Relaxed surfaces of Cu3Sb (Pmmn)

Miller indices refer to the conventional cell with roughly a = 4.3 Å, b = 5.5 Å, c = 5.0 Å. A slab's termination, or an adsorbate's site, needn't be the most stable one. Unless it was free, the lattice is the bulk crystal's, which may come from another functional.

A (001) slab (12 Cu and 4 Sb atoms), relaxed in RPBE:
16
Lattice="4.3293 0 0 0 5.5067 0 0 0 23.2007" pbc="T T F"
Sb 1.082 1.377 7.158
Cu 1.082 4.13 7.641
Cu 3.247 2.763 8.19
Cu 3.247 5.497 8.19
Cu 1.082 0.073 9.724
Cu 1.082 2.68 9.724
Cu 3.247 1.377 10.428
Sb 3.247 4.13 10.784
Sb 1.082 1.377 12.417
Cu 1.082 4.13 12.773
Cu 3.247 2.827 13.476
Cu 3.247 5.434 13.476
Cu 1.082 0.01 15.01
Cu 1.082 2.744 15.01
Cu 3.247 1.377 15.56
Sb 3.247 4.13 16.043

A (001) slab with C added as an adsorbate (1 C, 24 Cu and 8 Sb atoms), relaxed in RPBE with the first 18 atoms held:
33
Lattice="4.3293 5.5067 0 -4.3293 5.5067 0 0 0 23.2007" pbc="T T F"
Sb 1.082 1.377 5.908
Sb 1.082 6.883 5.908
Cu -3.247 4.13 6.391
Cu 1.082 4.13 6.391
Cu -1.082 2.763 6.94
Cu -1.082 5.497 6.94
Cu 3.247 5.497 6.94
Cu -1.082 8.27 6.94
Cu 1.082 2.68 8.474
Cu -3.247 5.58 8.474
Cu 1.082 5.58 8.474
Cu 1.082 8.187 8.474
Cu -1.082 1.377 9.178
Cu -1.082 6.883 9.178
Sb -1.082 4.13 9.534
Sb 3.247 4.13 9.534
Sb 1.082 1.377 11.167
Sb 1.082 6.883 11.167
Cu 1.073 4.095 11.553
Cu 1.092 9.602 11.553
Cu -1.082 2.815 12.223
Cu -1.082 5.388 12.162
Cu 3.247 5.365 12.153
Cu -1.082 8.245 12.242
Cu 1.137 2.669 13.819
Cu 1.028 8.176 13.819
Cu -3.411 5.368 13.882
Cu 1.246 5.368 13.882
C 3.247 5.2 14.154
Cu -1.082 6.703 14.252
Cu -1.082 1.564 14.47
Sb -1.082 4.146 14.819
Sb -1.082 8.986 15.452

A (001) slab with C added as an adsorbate (1 C, 24 Cu and 8 Sb atoms), relaxed in RPBE with the first 18 atoms held:
33
Lattice="4.3293 5.5067 0 -4.3293 5.5067 0 0 0 23.2007" pbc="T T F"
Sb 1.082 1.377 5.908
Sb 1.082 6.883 5.908
Cu -3.247 4.13 6.391
Cu 1.082 4.13 6.391
Cu -1.082 2.763 6.94
Cu -1.082 5.497 6.94
Cu 3.247 5.497 6.94
Cu -1.082 8.27 6.94
Cu 1.082 2.68 8.474
Cu -3.247 5.58 8.474
Cu 1.082 5.58 8.474
Cu 1.082 8.187 8.474
Cu -1.082 1.377 9.178
Cu -1.082 6.883 9.178
Sb -1.082 4.13 9.534
Sb 3.247 4.13 9.534
Sb 1.082 1.377 11.167
Sb 1.082 6.883 11.167
Cu 1.082 4.147 11.409
Cu 1.082 9.62 11.409
Cu -1.122 2.83 12.256
Cu -1.044 5.43 12.256
Cu 3.208 5.43 12.256
Cu -1.044 8.337 12.256
Cu 1.081 3.038 13.698
Cu -3.248 5.222 13.698
Cu 1.081 5.616 13.856
Cu 1.081 8.15 13.856
Cu -0.846 1.377 14.393
Cu -1.321 6.883 14.393
C 1.081 1.377 14.685
Sb -1.083 4.13 14.881
Sb 3.246 4.13 14.881

A (001) slab (24 Cu and 8 Sb atoms), relaxed in RPBE with the first 18 atoms held:
32
Lattice="4.3293 5.5067 0 -4.3293 5.5067 0 0 0 23.2007" pbc="T T F"
Sb 1.082 1.377 5.908
Sb 1.082 6.883 5.908
Cu -3.247 4.13 6.391
Cu 1.082 4.13 6.391
Cu -1.082 2.763 6.94
Cu -1.082 5.497 6.94
Cu 3.247 5.497 6.94
Cu -1.082 8.27 6.94
Cu 1.082 2.68 8.474
Cu -3.247 5.58 8.474
Cu 1.082 5.58 8.474
Cu 1.082 8.187 8.474
Cu -1.082 1.377 9.178
Cu -1.082 6.883 9.178
Sb -1.082 4.13 9.534
Sb 3.247 4.13 9.534
Sb 1.082 1.377 11.167
Sb 1.082 6.883 11.167
Cu 1.083 4.127 11.528
Cu 1.082 9.634 11.528
Cu -1.082 2.817 12.228
Cu -1.082 5.429 12.222
Cu 3.247 5.431 12.226
Cu -1.082 8.325 12.227
Cu 1.083 2.733 13.771
Cu -3.249 5.503 13.773
Cu 1.084 5.503 13.773
Cu 1.082 8.24 13.771
Cu -1.082 6.87 14.307
Cu 3.247 6.873 14.31
Sb -1.082 4.12 14.793
Sb -1.082 9.623 14.797

A (001) slab with CO added as an adsorbate (1 C, 24 Cu, 1 O and 8 Sb atoms), relaxed in RPBE with the first 18 atoms held:
34
Lattice="4.3293 5.5067 0 -4.3293 5.5067 0 0 0 23.2007" pbc="T T F"
Sb 1.082 1.377 5.908
Sb 1.082 6.883 5.908
Cu -3.247 4.13 6.391
Cu 1.082 4.13 6.391
Cu -1.082 2.763 6.94
Cu -1.082 5.497 6.94
Cu 3.247 5.497 6.94
Cu -1.082 8.27 6.94
Cu 1.082 2.68 8.474
Cu -3.247 5.58 8.474
Cu 1.082 5.58 8.474
Cu 1.082 8.187 8.474
Cu -1.082 1.377 9.178
Cu -1.082 6.883 9.178
Sb -1.082 4.13 9.534
Sb 3.247 4.13 9.534
Sb 1.082 1.377 11.167
Sb 1.082 6.883 11.167
Cu -3.247 4.13 11.537
Cu 1.082 4.13 11.537
Cu -1.082 2.868 12.158
Cu 3.247 5.392 12.158
Cu -1.082 5.528 12.39
Cu -1.082 8.238 12.39
Cu 1.09 2.733 13.765
Cu -3.239 5.527 13.765
Cu 1.074 5.528 13.765
Cu 1.074 8.239 13.765
Cu -1.082 1.377 14.234
Cu -1.083 6.883 14.646
Sb -1.082 4.013 14.76
Sb 3.247 4.247 14.76
C -1.092 6.883 16.541
O -1.101 6.883 17.691

A (001) slab with CO added as an adsorbate (1 C, 24 Cu, 1 O and 8 Sb atoms), relaxed in RPBE with the first 18 atoms held:
34
Lattice="4.3293 5.5067 0 -4.3293 5.5067 0 0 0 23.2007" pbc="T T F"
Sb 1.082 1.377 5.908
Sb 1.082 6.883 5.908
Cu -3.247 4.13 6.391
Cu 1.082 4.13 6.391
Cu -1.082 2.763 6.94
Cu -1.082 5.497 6.94
Cu 3.247 5.497 6.94
Cu -1.082 8.27 6.94
Cu 1.082 2.68 8.474
Cu -3.247 5.58 8.474
Cu 1.082 5.58 8.474
Cu 1.082 8.187 8.474
Cu -1.082 1.377 9.178
Cu -1.082 6.883 9.178
Sb -1.082 4.13 9.534
Sb 3.247 4.13 9.534
Sb 1.082 1.377 11.167
Sb 1.082 6.883 11.167
Cu -3.247 4.129 11.498
Cu 1.082 4.131 11.498
Cu -1.073 2.826 12.191
Cu -1.092 5.436 12.191
Cu 3.256 5.434 12.191
Cu -1.092 8.331 12.191
Cu 1.081 5.502 13.746
Cu 1.081 8.264 13.746
Cu 1.082 2.796 13.768
Cu -3.247 5.464 13.768
Cu -1.065 6.883 14.281
Cu 3.225 6.883 14.277
Sb -1.083 4.128 14.8
Sb 3.247 4.132 14.8
C -3.237 6.883 15.24
O -3.242 6.883 16.427
